Relaxed surfaces of AgLi3Rh4Sn4Cd4 (P-43m)

Miller indices refer to the conventional cell with roughly a = 6.4 Å. A slab's termination, or an adsorbate's site, needn't be the most stable one. Unless it was free, the lattice is the bulk crystal's, which may come from another functional.

A (110) slab with CO added as an adsorbate (Ag2CCd8Li6ORh8Sn8), relaxed in RPBE with the first 16 atoms held:
34
Lattice="6.6082 0 0 0 9.3454 0 0 0 21.4336" pbc="T T F"
Sn 1.441 0 5.794
Cd 4.91 0 5.805
Cd 4.954 4.673 5.846
Li 3.162 2.339 5.856
Sn 1.461 4.673 5.88
Li 3.162 7.006 5.856
Rh 6.584 2.346 6.191
Rh 6.584 7 6.191
Ag 0 0 8.311
Rh 3.304 0 8.311
Cd 1.669 2.361 8.311
Sn 4.942 2.357 8.311
Li 0 4.673 8.311
Rh 3.304 4.673 8.311
Cd 1.669 6.985 8.311
Sn 4.942 6.988 8.311
Rh 6.603 2.235 10.545
Rh 6.603 7.11 10.545
Li 3.263 2.417 10.636
Cd 5.066 4.673 10.618
Li 3.263 6.929 10.636
Sn 1.656 0 10.721
Cd 4.864 0 10.741
Sn 1.546 4.673 10.666
Rh 3.291 4.673 12.68
Sn 4.915 2.445 12.951
Sn 4.915 6.901 12.951
Rh 3.227 0 13.097
Li 6.511 0 13.135
Cd 1.656 2.403 13.127
Cd 1.656 6.943 13.127
Ag 6.597 4.673 13.694
C 3.083 0 14.953
O 3.021 0 16.117

A (110) slab with CO added as an adsorbate (Ag2CCd8Li6ORh8Sn8), relaxed in RPBE with the first 16 atoms held:
34
Lattice="6.6082 0 0 0 9.3454 0 0 0 21.4336" pbc="T T F"
Ag 6.56 4.673 5.715
Li 6.509 0 5.841
Cd 1.673 2.333 5.783
Cd 1.673 7.012 5.783
Sn 4.818 2.356 5.902
Sn 4.818 6.989 5.902
Rh 3.294 0 6.128
Rh 3.287 4.673 6.168
Sn 1.667 0 8.266
Cd 4.939 0 8.262
Rh 0 2.336 8.286
Li 3.304 2.336 8.286
Sn 1.667 4.673 8.307
Cd 4.939 4.673 8.311
Rh 0 7.009 8.286
Li 3.304 7.009 8.286
Rh 3.309 0.065 10.535
Sn 4.909 2.367 10.626
Li 6.582 4.73 10.572
Cd 1.749 6.999 10.56
Sn 4.903 7.014 10.588
Ag 0.034 0.034 10.679
Cd 1.65 2.399 10.704
Rh 3.332 4.661 10.659
Rh 0.009 6.983 12.646
Rh 6.498 2.245 13.029
Sn 1.522 4.675 12.976
Cd 5.004 4.707 13.037
Li 3.261 2.327 13.124
Cd 4.871 9.215 13.093
Sn 1.551 9.252 13.123
Li 3.175 6.923 13.15
C 6.262 2.281 14.876
O 6.148 2.319 16.037
